Relaxed structures from a DFT study of F on N's site in GaN (P63mc)

They can include metastable forms and reference structures, such as a clean host or a free molecule. Learned potentials proposed many of the starting structures, and made any amorphous part.

A periodic cell (FGa78N77, charge +2), relaxed in HSE06:
156
Lattice="11.1469 -2.7582 5.178 -1.5924 -8.2745 10.356 6.3697 -5.5163 -10.356" pbc="T T T"
N 7.961 -6.436 -8.418
Ga 6.371 -7.354 -7.764
N 6.372 -7.355 -5.816
N 9.552 -7.354 -5.816
N 12.739 -7.357 -5.814
N 4.778 -4.597 -5.811
Ga 6.37 -9.191 -5.181
Ga 4.778 -6.442 -5.184
Ga 7.962 -6.436 -5.177
Ga 11.145 -6.44 -5.184
N 6.369 -9.2 -3.226
N 9.562 -9.193 -3.23
N 12.741 -9.195 -3.226
N 15.926 -9.196 -3.22
N 4.776 -6.446 -3.23
N 7.96 -6.437 -3.225
N 11.146 -6.443 -3.228
N 3.178 -3.685 -3.232
N 6.364 -3.675 -3.225
Ga 4.76 -10.079 -2.589
Ga 7.978 -10.081 -2.589
Ga 11.152 -10.113 -2.589
Ga 14.329 -10.113 -2.587
Ga 6.372 -7.358 -2.59
Ga 9.552 -7.356 -2.592
Ga 12.739 -7.361 -2.594
Ga 15.928 -7.359 -2.584
Ga 4.797 -4.629 -2.59
Ga 7.957 -4.601 -2.593
N 6.37 -12.87 -0.634
N 4.779 -10.117 -0.64
N 7.962 -10.117 -0.64
N 11.147 -10.113 -0.637
N 14.331 -10.112 -0.636
N 3.187 -7.354 -0.638
N 6.37 -7.356 -0.639
N 9.553 -7.356 -0.637
N 12.739 -7.355 -0.636
N 4.774 -4.595 -0.641
N 7.959 -4.596 -0.638
N 11.133 -4.604 -0.637
N 3.186 -1.838 -0.635
Ga 4.759 -11.942 0.021
Ga 7.981 -11.943 0.023
Ga 11.153 -11.948 0.005
Ga 14.327 -11.949 -0.004
Ga 3.187 -9.19 -0.005
Ga 6.371 -9.192 0.001
Ga 9.557 -9.197 -0.003
Ga 12.739 -9.199 -0.001
Ga 11.145 -6.453 -0.015
Ga 14.332 -6.453 -0.014
Ga 4.779 -6.439 0
Ga 7.959 -6.438 -0.004
Ga 3.184 -3.698 0.02
Ga 6.366 -3.677 -0.004
Ga 1.592 -0.919 0.001
N 9.555 -9.204 1.95
N 11.151 -6.442 1.945
N 6.361 -3.672 1.946
N 9.549 -3.669 1.944
N 9.553 -14.707 1.96
N 4.778 -11.953 1.959
N 7.961 -11.955 1.96
N 11.145 -11.953 1.957
N 14.321 -11.95 1.951
N 3.195 -9.192 1.95
N 6.373 -9.194 1.951
N 12.736 -9.19 1.954
N 1.6 -6.429 1.951
N 4.779 -6.433 1.951
N 7.964 -6.433 1.951
N 3.184 -3.674 1.957
Ga 6.37 -12.874 2.593
Ga 9.556 -12.869 2.6
Ga 12.733 -12.871 2.595
Ga 4.786 -10.112 2.59
Ga 7.959 -10.116 2.591
Ga 11.147 -10.119 2.594
Ga 14.327 -10.113 2.588
Ga 3.191 -7.352 2.584
Ga 6.367 -7.356 2.587
Ga 9.531 -7.386 2.589
Ga 12.737 -7.37 2.603
Ga 1.594 -4.591 2.593
Ga 4.774 -4.597 2.591
Ga 7.922 -4.6 2.589
Ga 3.184 -1.836 2.593
Ga 6.367 -1.837 2.593
Ga 10.93 -4.721 2.67
N 14.333 -15.63 4.545
N 6.368 -12.873 4.541
N 1.605 -10.12 4.543
N 4.779 -10.113 4.543
N 7.962 -10.112 4.541
N 3.186 -7.355 4.541
N 6.371 -7.353 4.539
N 9.557 -7.351 4.537
N 12.739 -7.352 4.545
N 1.593 -4.597 4.544
N 4.778 -4.597 4.541
N 7.965 -4.594 4.537
N 11.146 -4.597 4.542
N 9.555 -12.87 4.553
N 12.739 -12.871 4.551
N 11.147 -10.113 4.55
Ga 12.732 -14.711 5.176
Ga 4.779 -11.953 5.175
Ga 7.957 -11.95 5.171
Ga 11.146 -11.952 5.181
Ga 3.201 -9.185 5.164
Ga 6.374 -9.19 5.172
Ga 9.55 -9.194 5.173
Ga 12.744 -9.198 5.175
Ga 11.147 -6.457 5.199
Ga 1.608 -6.427 5.164
Ga 4.783 -6.432 5.176
Ga 7.96 -6.435 5.178
Ga 3.189 -3.674 5.173
Ga 6.366 -3.677 5.179
Ga 9.536 -3.667 5.199
N 12.742 -14.719 7.13
N 7.952 -11.948 7.128
N 3.188 -9.185 7.124
N 6.376 -9.187 7.126
N 9.55 -9.185 7.128
N 1.601 -6.439 7.124
N 4.774 -6.437 7.129
N 7.961 -6.432 7.128
N 11.147 -6.435 7.136
N 11.147 -11.951 7.161
Ga 9.529 -12.885 7.725
Ga 12.766 -12.885 7.727
Ga 11.148 -10.082 7.727
Ga 1.807 -10.237 7.848
Ga 4.815 -10.115 7.767
Ga 7.963 -10.109 7.761
Ga 3.2 -7.346 7.783
Ga 6.372 -7.349 7.767
Ga 9.548 -7.346 7.768
Ga -0.001 -7.108 7.848
N 4.774 -10.11 9.717
N 7.961 -10.112 9.719
N 11.147 -10.098 9.72
N 3.185 -7.354 9.725
N 6.369 -7.355 9.719
N 9.554 -7.353 9.721
Ga 11.146 -11.952 10.03
Ga 7.945 -11.944 10.341
Ga 9.54 -9.183 10.342
Ga 3.202 -9.18 10.379
Ga 6.367 -9.187 10.357
F 11.147 -11.952 12.332
N 6.37 -9.195 12.31
N 9.544 -9.196 12.301
Ga 7.947 -10.105 12.959

A periodic cell (FGa78N77), relaxed in HSE06:
156
Lattice="11.1469 -2.7582 5.178 -1.5924 -8.2745 10.356 6.3697 -5.5163 -10.356" pbc="T T T"
N 7.955 -6.435 -8.4
Ga 6.358 -7.361 -7.778
N 4.756 -4.611 -5.852
N 6.361 -7.367 -5.825
N 9.558 -7.36 -5.825
N 12.739 -7.352 -5.815
Ga 6.358 -9.205 -5.174
Ga 7.958 -6.461 -5.222
Ga 4.776 -6.44 -5.187
Ga 11.146 -6.435 -5.182
N 7.967 -6.434 -3.25
N 6.297 -3.644 -3.346
N 6.373 -9.171 -3.219
N 9.554 -9.189 -3.228
N 12.738 -9.196 -3.224
N 15.917 -9.2 -3.236
N 4.785 -6.429 -3.23
N 11.147 -6.44 -3.235
N 3.17 -3.67 -3.235
Ga 7.925 -4.563 -2.946
Ga 4.785 -10.104 -2.589
Ga 7.961 -10.102 -2.588
Ga 11.146 -10.114 -2.585
Ga 14.329 -10.122 -2.592
Ga 9.564 -7.353 -2.574
Ga 12.739 -7.358 -2.592
Ga 15.911 -7.36 -2.619
Ga 6.381 -7.332 -2.564
Ga 4.762 -4.587 -2.625
F 7.621 -3.857 -1.184
N 4.752 -4.577 -0.659
N 6.363 -12.862 -0.635
N 4.8 -10.081 -0.635
N 7.962 -10.095 -0.638
N 11.164 -10.133 -0.636
N 14.338 -10.128 -0.638
N 9.604 -7.404 -0.639
N 12.758 -7.372 -0.642
N 3.21 -7.336 -0.637
N 6.45 -7.267 -0.618
N 11.194 -4.624 -0.649
N 3.165 -1.826 -0.638
Ga 11.157 -11.963 -0.005
Ga 14.333 -11.967 -0.001
Ga 4.78 -11.927 -0.005
Ga 7.944 -11.922 -0.002
Ga 3.195 -9.178 -0.01
Ga 9.571 -9.209 0.001
Ga 12.748 -9.206 -0.003
Ga 6.4 -9.128 -0.007
Ga 11.167 -6.459 -0.005
Ga 4.817 -6.42 0.001
Ga 14.33 -6.435 -0.013
Ga 3.144 -3.668 -0.007
Ga 1.576 -0.908 0.001
Ga 8.129 -6.277 0.058
Ga 9.523 -3.89 0.06
Ga 6.16 -3.524 0.052
N 11.153 -11.956 1.948
N 3.18 -9.184 1.941
N 6.372 -9.183 1.943
N 3.182 -3.678 1.946
N 6.369 -3.671 1.946
N 9.545 -14.704 1.953
N 4.772 -11.945 1.951
N 7.958 -11.945 1.954
N 14.336 -11.948 1.953
N 9.566 -9.203 1.956
N 12.746 -9.197 1.952
N 7.969 -6.467 2.031
N 1.588 -6.434 1.952
N 4.782 -6.43 1.954
N 11.147 -6.44 1.955
N 9.567 -3.675 2.014
Ga 6.366 -12.867 2.578
Ga 9.558 -12.864 2.579
Ga 12.746 -12.871 2.583
Ga 4.778 -10.094 2.561
Ga 7.963 -10.099 2.578
Ga 11.154 -10.118 2.589
Ga 14.341 -10.11 2.588
Ga 6.372 -7.358 2.603
Ga 9.565 -7.37 2.611
Ga 12.734 -7.358 2.583
Ga 3.184 -7.348 2.584
Ga 1.587 -4.598 2.593
Ga 4.768 -4.603 2.599
Ga 7.973 -4.616 2.593
Ga 11.156 -4.605 2.605
Ga 3.181 -1.838 2.581
Ga 6.37 -1.819 2.598
N 6.366 -12.869 4.544
N 9.569 -12.873 4.526
N 12.75 -12.863 4.536
N 1.604 -10.112 4.535
N 4.776 -10.086 4.509
N 7.964 -10.101 4.53
N 11.153 -10.113 4.544
N 12.727 -7.357 4.538
N 3.18 -7.343 4.538
N 1.589 -4.593 4.543
N 4.776 -4.594 4.544
N 7.952 -4.594 4.549
N 14.335 -15.615 4.551
N 6.361 -7.359 4.56
N 9.558 -7.364 4.564
N 11.144 -4.602 4.556
Ga 4.731 -11.926 5.081
Ga 7.989 -11.937 5.125
Ga 12.74 -14.7 5.173
Ga 11.157 -11.951 5.175
Ga 3.183 -9.181 5.168
Ga 6.37 -9.198 5.184
Ga 9.557 -9.199 5.192
Ga 12.748 -9.195 5.177
Ga 1.583 -6.432 5.177
Ga 4.774 -6.436 5.184
Ga 7.958 -6.439 5.177
Ga 11.139 -6.44 5.189
Ga 3.182 -3.679 5.181
Ga 6.369 -3.676 5.183
Ga 9.548 -3.673 5.167
N 12.731 -14.705 7.121
N 7.981 -11.955 7.081
N 11.146 -11.953 7.125
N 3.171 -9.177 7.121
N 6.367 -9.215 7.142
N 9.54 -9.212 7.147
N 1.583 -6.424 7.129
N 4.776 -6.437 7.135
N 7.959 -6.445 7.134
N 11.14 -6.444 7.139
Ga 9.56 -12.882 7.764
Ga 12.74 -12.868 7.761
Ga 1.585 -10.105 7.76
Ga 4.754 -10.105 7.755
Ga 7.953 -10.144 7.803
Ga 11.144 -10.118 7.77
Ga 6.368 -7.367 7.768
Ga 9.547 -7.37 7.774
Ga -0.005 -7.35 7.766
Ga 3.174 -7.341 7.763
N 11.146 -10.118 9.722
N 4.703 -10.023 9.721
N 6.377 -7.38 9.721
N 9.548 -7.386 9.728
N 3.163 -7.313 9.716
N 7.946 -10.223 9.757
Ga 11.155 -11.954 10.354
Ga 6.374 -9.225 10.355
Ga 9.527 -9.242 10.361
Ga 3.132 -9.127 10.358
N 11.142 -11.948 12.309
N 6.37 -9.196 12.31
N 9.553 -9.186 12.315
Ga 7.966 -10.11 12.951

A periodic cell (FGa78N77, charge +2), relaxed in DD-r2SCAN (18.4% exact exchange):
156
Lattice="11.0986 -2.7462 5.1569 -1.5855 -8.2385 10.3138 6.342 -5.4924 -10.3138" pbc="T T T"
N 7.927 -6.408 -8.383
Ga 6.343 -7.322 -7.732
N 6.344 -7.323 -5.792
N 9.51 -7.322 -5.793
N 12.684 -7.325 -5.791
N 4.757 -4.577 -5.788
Ga 6.342 -9.151 -5.16
Ga 4.757 -6.414 -5.163
Ga 7.927 -6.408 -5.156
Ga 11.096 -6.412 -5.163
N 6.341 -9.161 -3.214
N 9.519 -9.153 -3.217
N 12.685 -9.155 -3.214
N 15.857 -9.156 -3.208
N 4.754 -6.418 -3.218
N 7.925 -6.41 -3.212
N 11.097 -6.415 -3.214
N 3.162 -3.668 -3.22
N 6.335 -3.659 -3.213
Ga 11.104 -10.069 -2.579
Ga 14.267 -10.07 -2.576
Ga 4.739 -10.037 -2.578
Ga 7.943 -10.039 -2.579
Ga 6.343 -7.326 -2.58
Ga 9.51 -7.324 -2.582
Ga 12.683 -7.329 -2.584
Ga 15.858 -7.327 -2.574
Ga 4.775 -4.609 -2.58
Ga 7.922 -4.581 -2.582
N 6.342 -12.816 -0.634
N 4.758 -10.073 -0.638
N 7.927 -10.074 -0.638
N 11.098 -10.07 -0.635
N 14.268 -10.068 -0.634
N 3.173 -7.323 -0.636
N 6.342 -7.324 -0.637
N 9.511 -7.324 -0.635
N 12.683 -7.323 -0.634
N 4.752 -4.575 -0.64
N 7.924 -4.577 -0.636
N 11.085 -4.583 -0.632
N 3.171 -1.83 -0.634
Ga 4.738 -11.891 0.021
Ga 7.946 -11.892 0.022
Ga 11.104 -11.896 0.005
Ga 14.265 -11.897 -0.004
Ga 3.173 -9.151 -0.004
Ga 6.343 -9.152 0
Ga 9.515 -9.158 -0.003
Ga 12.683 -9.16 -0.002
Ga 4.758 -6.411 -0.001
Ga 7.924 -6.41 -0.004
Ga 11.096 -6.426 -0.015
Ga 14.269 -6.426 -0.014
Ga 3.169 -3.681 0.019
Ga 6.337 -3.661 -0.004
Ga 1.585 -0.915 0.002
N 4.757 -11.901 1.95
N 11.096 -11.902 1.948
N 14.259 -11.899 1.942
N 3.18 -9.152 1.942
N 6.345 -9.154 1.942
N 9.514 -9.163 1.941
N 12.68 -9.151 1.945
N 1.592 -6.401 1.943
N 4.758 -6.405 1.942
N 7.93 -6.405 1.942
N 11.103 -6.413 1.936
N 3.17 -3.658 1.948
N 6.334 -3.656 1.938
N 9.509 -3.653 1.936
N 9.511 -14.644 1.951
N 7.926 -11.904 1.951
Ga 6.342 -12.818 2.583
Ga 9.514 -12.813 2.59
Ga 12.677 -12.815 2.584
Ga 4.765 -10.068 2.579
Ga 7.924 -10.072 2.58
Ga 11.098 -10.075 2.583
Ga 14.264 -10.069 2.578
Ga 9.49 -7.353 2.578
Ga 3.178 -7.32 2.573
Ga 6.339 -7.324 2.576
Ga 12.681 -7.338 2.592
Ga 1.587 -4.571 2.582
Ga 4.753 -4.577 2.58
Ga 7.889 -4.58 2.578
Ga 3.17 -1.828 2.582
Ga 6.339 -1.829 2.582
Ga 10.887 -4.697 2.656
N 14.271 -15.562 4.526
N 6.34 -12.817 4.523
N 9.513 -12.814 4.534
N 12.683 -12.815 4.532
N 1.597 -10.076 4.526
N 4.757 -10.069 4.524
N 7.927 -10.068 4.522
N 11.099 -10.069 4.531
N 3.172 -7.323 4.522
N 6.343 -7.321 4.519
N 9.515 -7.319 4.518
N 12.684 -7.321 4.526
N 1.585 -4.577 4.525
N 4.757 -4.577 4.521
N 7.931 -4.574 4.518
N 11.099 -4.577 4.522
Ga 3.187 -9.145 5.143
Ga 1.601 -6.399 5.143
Ga 12.677 -14.647 5.156
Ga 4.758 -11.901 5.154
Ga 7.922 -11.898 5.151
Ga 11.098 -11.9 5.161
Ga 9.509 -9.154 5.152
Ga 12.688 -9.159 5.154
Ga 6.346 -9.15 5.151
Ga 4.762 -6.404 5.154
Ga 7.925 -6.407 5.156
Ga 11.099 -6.428 5.177
Ga 3.175 -3.658 5.152
Ga 6.339 -3.662 5.158
Ga 9.495 -3.651 5.177
N 12.686 -14.655 7.102
N 7.918 -11.897 7.1
N 11.099 -11.899 7.131
N 3.172 -9.145 7.094
N 6.347 -9.147 7.096
N 9.509 -9.146 7.099
N 1.593 -6.413 7.094
N 4.753 -6.409 7.099
N 7.926 -6.404 7.099
N 11.098 -6.407 7.106
Ga 9.488 -12.829 7.695
Ga 12.709 -12.829 7.697
Ga 4.792 -10.071 7.735
Ga 7.928 -10.065 7.729
Ga 11.099 -10.039 7.697
Ga 6.344 -7.317 7.735
Ga 9.507 -7.314 7.736
Ga 1.794 -10.19 7.814
Ga 3.186 -7.314 7.75
Ga -0.001 -7.083 7.814
N 4.753 -10.066 9.676
N 7.926 -10.068 9.679
N 11.098 -10.055 9.682
N 3.171 -7.322 9.684
N 6.341 -7.323 9.679
N 9.512 -7.321 9.681
Ga 11.098 -11.9 9.999
Ga 7.91 -11.892 10.299
Ga 3.187 -9.14 10.336
Ga 6.339 -9.148 10.314
Ga 9.498 -9.143 10.3
F 11.097 -11.9 12.278
N 6.342 -9.155 12.259
N 9.503 -9.158 12.251
Ga 7.912 -10.062 12.906

A periodic cell (FGa78N77), relaxed in DD-r2SCAN (18.4% exact exchange):
156
Lattice="11.0986 -2.7462 5.1569 -1.5855 -8.2385 10.3138 6.342 -5.4924 -10.3138" pbc="T T T"
N 7.921 -6.408 -8.365
Ga 6.331 -7.33 -7.744
N 6.334 -7.337 -5.799
N 9.517 -7.329 -5.799
N 12.684 -7.322 -5.791
N 4.736 -4.592 -5.827
Ga 6.33 -9.167 -5.151
Ga 4.756 -6.414 -5.164
Ga 7.923 -6.433 -5.197
Ga 11.098 -6.408 -5.159
N 6.269 -3.628 -3.331
N 9.513 -9.15 -3.213
N 12.683 -9.158 -3.21
N 15.849 -9.162 -3.221
N 6.345 -9.132 -3.204
N 4.765 -6.402 -3.216
N 7.933 -6.405 -3.233
N 11.099 -6.413 -3.22
N 3.156 -3.655 -3.22
Ga 7.889 -4.541 -2.929
Ga 4.765 -10.061 -2.577
Ga 7.927 -10.059 -2.576
Ga 11.098 -10.071 -2.573
Ga 14.267 -10.079 -2.58
Ga 6.354 -7.301 -2.551
Ga 9.522 -7.323 -2.561
Ga 12.685 -7.327 -2.58
Ga 15.842 -7.329 -2.607
Ga 4.741 -4.568 -2.613
F 7.592 -3.821 -1.185
N 4.736 -4.558 -0.656
N 6.336 -12.807 -0.631
N 7.928 -10.052 -0.634
N 11.116 -10.09 -0.632
N 14.277 -10.086 -0.634
N 4.781 -10.037 -0.631
N 9.563 -7.373 -0.634
N 3.197 -7.304 -0.633
N 12.703 -7.342 -0.638
N 6.425 -7.234 -0.613
N 11.144 -4.606 -0.645
N 3.152 -1.819 -0.634
Ga 4.759 -11.876 -0.003
Ga 7.91 -11.871 0
Ga 11.108 -11.912 -0.003
Ga 14.272 -11.916 0.001
Ga 9.529 -9.17 0.004
Ga 12.694 -9.168 -0.001
Ga 3.182 -9.139 -0.008
Ga 6.373 -9.088 -0.005
Ga 4.798 -6.393 0.003
Ga 11.12 -6.433 -0.004
Ga 14.268 -6.408 -0.011
Ga 3.133 -3.652 -0.006
Ga 6.139 -3.508 0.05
Ga 1.569 -0.906 0.003
Ga 8.096 -6.247 0.06
Ga 9.473 -3.882 0.059
N 9.504 -14.642 1.947
N 4.752 -11.894 1.944
N 7.924 -11.895 1.948
N 11.105 -11.905 1.941
N 14.274 -11.898 1.946
N 9.525 -9.165 1.95
N 12.691 -9.159 1.946
N 3.166 -9.145 1.935
N 6.345 -9.145 1.936
N 1.582 -6.407 1.945
N 4.762 -6.403 1.947
N 11.099 -6.414 1.948
N 3.17 -3.663 1.939
N 6.344 -3.656 1.936
N 7.935 -6.44 2.024
N 9.524 -3.661 2.005
Ga 6.339 -12.812 2.569
Ga 9.516 -12.809 2.57
Ga 12.691 -12.816 2.574
Ga 4.758 -10.051 2.552
Ga 7.928 -10.057 2.57
Ga 11.106 -10.076 2.581
Ga 14.279 -10.067 2.579
Ga 3.171 -7.317 2.575
Ga 6.346 -7.327 2.594
Ga 9.524 -7.34 2.602
Ga 12.679 -7.327 2.574
Ga 1.581 -4.58 2.584
Ga 4.749 -4.583 2.589
Ga 7.939 -4.598 2.586
Ga 11.107 -4.586 2.595
Ga 3.167 -1.832 2.573
Ga 6.343 -1.813 2.588
N 14.273 -15.549 4.533
N 6.338 -12.814 4.526
N 9.528 -12.819 4.51
N 12.695 -12.808 4.518
N 1.596 -10.069 4.518
N 7.93 -10.059 4.513
N 11.105 -10.07 4.528
N 4.755 -10.043 4.492
N 3.166 -7.312 4.52
N 6.334 -7.329 4.543
N 9.517 -7.333 4.547
N 12.673 -7.326 4.521
N 1.582 -4.574 4.526
N 4.756 -4.575 4.525
N 7.918 -4.576 4.533
N 11.096 -4.583 4.538
Ga 4.711 -11.875 5.062
Ga 7.955 -11.887 5.107
Ga 3.169 -9.142 5.148
Ga 9.507 -3.658 5.148
Ga 12.685 -14.638 5.153
Ga 11.109 -11.9 5.156
Ga 6.342 -9.159 5.165
Ga 9.516 -9.161 5.173
Ga 12.694 -9.156 5.158
Ga 1.576 -6.405 5.158
Ga 4.754 -6.409 5.164
Ga 7.925 -6.412 5.158
Ga 11.091 -6.413 5.169
Ga 3.169 -3.665 5.161
Ga 6.341 -3.661 5.164
N 12.676 -14.642 7.093
N 7.947 -11.904 7.054
N 11.098 -11.903 7.098
N 6.339 -9.176 7.115
N 9.499 -9.173 7.12
N 3.156 -9.138 7.093
N 1.576 -6.397 7.102
N 4.755 -6.41 7.107
N 7.925 -6.419 7.106
N 11.093 -6.417 7.111
Ga 9.518 -12.827 7.734
Ga 12.685 -12.813 7.731
Ga 1.578 -10.062 7.73
Ga 4.732 -10.061 7.725
Ga 11.096 -10.075 7.741
Ga -0.005 -7.319 7.736
Ga 3.16 -7.309 7.734
Ga 6.34 -7.336 7.738
Ga 9.506 -7.339 7.745
Ga 7.919 -10.101 7.774
N 7.911 -10.182 9.72
N 11.097 -10.075 9.683
N 4.682 -9.977 9.683
N 9.506 -7.356 9.69
N 3.149 -7.281 9.678
N 6.35 -7.349 9.683
Ga 11.105 -11.903 10.314
Ga 6.347 -9.186 10.314
Ga 9.485 -9.205 10.321
Ga 3.118 -9.087 10.318
N 11.094 -11.897 12.26
N 6.343 -9.157 12.261
N 9.511 -9.147 12.266
Ga 7.932 -10.068 12.898

A periodic cell (FGa78N77, charge +2), relaxed in r2SCAN:
156
Lattice="11.1433 -2.7573 5.1844 -1.5919 -8.2718 10.3687 6.3676 -5.5145 -10.3687" pbc="T T T"
N 7.959 -6.434 -8.43
Ga 6.369 -7.352 -7.773
N 6.37 -7.353 -5.825
N 9.548 -7.352 -5.825
N 12.734 -7.354 -5.822
N 4.776 -4.596 -5.82
Ga 6.367 -9.188 -5.187
Ga 4.776 -6.439 -5.189
Ga 7.959 -6.434 -5.183
Ga 11.141 -6.438 -5.189
N 6.367 -9.197 -3.232
N 9.558 -9.19 -3.235
N 12.736 -9.192 -3.232
N 15.92 -9.193 -3.226
N 4.773 -6.444 -3.236
N 7.957 -6.435 -3.231
N 11.142 -6.441 -3.233
N 3.175 -3.684 -3.238
N 6.361 -3.674 -3.231
Ga 4.759 -10.076 -2.591
Ga 7.975 -10.078 -2.591
Ga 11.148 -10.11 -2.591
Ga 14.324 -10.11 -2.589
Ga 6.369 -7.355 -2.592
Ga 9.548 -7.353 -2.595
Ga 12.734 -7.359 -2.596
Ga 15.922 -7.357 -2.587
Ga 4.795 -4.627 -2.592
Ga 7.955 -4.6 -2.595
N 6.367 -12.866 -0.637
N 4.777 -10.113 -0.642
N 7.959 -10.114 -0.642
N 11.143 -10.11 -0.639
N 14.326 -10.109 -0.638
N 3.186 -7.352 -0.64
N 6.368 -7.354 -0.641
N 9.55 -7.353 -0.639
N 12.734 -7.353 -0.638
N 4.772 -4.594 -0.643
N 7.957 -4.595 -0.64
N 11.129 -4.602 -0.637
N 3.185 -1.837 -0.637
Ga 4.757 -11.938 0.021
Ga 7.979 -11.939 0.023
Ga 11.15 -11.944 0.006
Ga 14.322 -11.945 -0.003
Ga 3.185 -9.188 -0.003
Ga 6.368 -9.189 0.002
Ga 9.554 -9.194 -0.002
Ga 12.734 -9.197 0
Ga 11.141 -6.452 -0.014
Ga 14.327 -6.452 -0.013
Ga 4.777 -6.437 0.001
Ga 7.956 -6.436 -0.003
Ga 3.182 -3.697 0.02
Ga 6.364 -3.676 -0.003
Ga 1.591 -0.919 0.001
N 11.148 -6.441 1.945
N 6.359 -3.671 1.948
N 9.546 -3.667 1.945
N 9.55 -14.703 1.96
N 7.958 -11.951 1.96
N 4.776 -11.949 1.959
N 11.141 -11.95 1.957
N 14.316 -11.947 1.951
N 3.192 -9.189 1.952
N 6.37 -9.191 1.952
N 9.552 -9.2 1.951
N 12.731 -9.188 1.954
N 1.598 -6.427 1.953
N 4.777 -6.431 1.952
N 7.961 -6.432 1.952
N 3.183 -3.673 1.957
Ga 6.367 -12.87 2.596
Ga 9.553 -12.865 2.604
Ga 12.728 -12.867 2.598
Ga 4.784 -10.108 2.593
Ga 7.956 -10.112 2.595
Ga 11.143 -10.115 2.598
Ga 14.322 -10.11 2.593
Ga 6.364 -7.354 2.591
Ga 9.528 -7.383 2.593
Ga 12.733 -7.368 2.607
Ga 3.19 -7.35 2.588
Ga 1.593 -4.59 2.597
Ga 4.772 -4.596 2.595
Ga 7.921 -4.599 2.594
Ga 3.182 -1.835 2.596
Ga 6.365 -1.837 2.597
Ga 10.93 -4.717 2.672
N 14.328 -15.625 4.55
N 6.366 -12.869 4.545
N 1.604 -10.117 4.548
N 4.777 -10.11 4.547
N 7.959 -10.109 4.545
N 3.185 -7.352 4.545
N 6.368 -7.35 4.543
N 12.735 -7.351 4.549
N 9.553 -7.349 4.542
N 1.592 -4.595 4.548
N 4.776 -4.595 4.545
N 7.962 -4.593 4.542
N 11.143 -4.595 4.546
N 9.551 -12.866 4.556
N 12.735 -12.867 4.554
N 11.143 -10.11 4.553
Ga 12.728 -14.706 5.184
Ga 4.778 -11.95 5.182
Ga 7.954 -11.947 5.179
Ga 11.142 -11.948 5.187
Ga 3.2 -9.182 5.171
Ga 6.371 -9.187 5.179
Ga 9.547 -9.191 5.18
Ga 12.739 -9.196 5.183
Ga 11.143 -6.455 5.205
Ga 1.607 -6.425 5.172
Ga 4.781 -6.43 5.183
Ga 7.957 -6.433 5.185
Ga 3.187 -3.673 5.18
Ga 6.364 -3.676 5.186
Ga 9.533 -3.666 5.206
N 12.737 -14.714 7.138
N 7.95 -11.945 7.136
N 3.186 -9.181 7.13
N 6.372 -9.184 7.133
N 9.547 -9.183 7.136
N 1.601 -6.438 7.13
N 4.772 -6.435 7.137
N 7.958 -6.43 7.136
N 11.143 -6.433 7.143
N 11.143 -11.947 7.165
Ga 9.527 -12.88 7.737
Ga 12.759 -12.88 7.739
Ga 11.144 -10.081 7.739
Ga 4.812 -10.112 7.778
Ga 7.96 -10.106 7.771
Ga 3.199 -7.344 7.793
Ga 6.369 -7.347 7.777
Ga 9.545 -7.344 7.778
Ga 1.803 -10.232 7.856
Ga -0.001 -7.109 7.857
N 4.773 -10.107 9.727
N 7.958 -10.109 9.729
N 11.143 -10.095 9.732
N 3.184 -7.352 9.735
N 6.366 -7.352 9.729
N 9.551 -7.351 9.732
Ga 11.142 -11.948 10.06
Ga 7.942 -11.94 10.354
Ga 3.201 -9.177 10.391
Ga 6.365 -9.185 10.37
Ga 9.536 -9.18 10.355
F 11.142 -11.948 12.336
N 6.368 -9.192 12.324
N 9.54 -9.194 12.315
Ga 7.944 -10.102 12.976
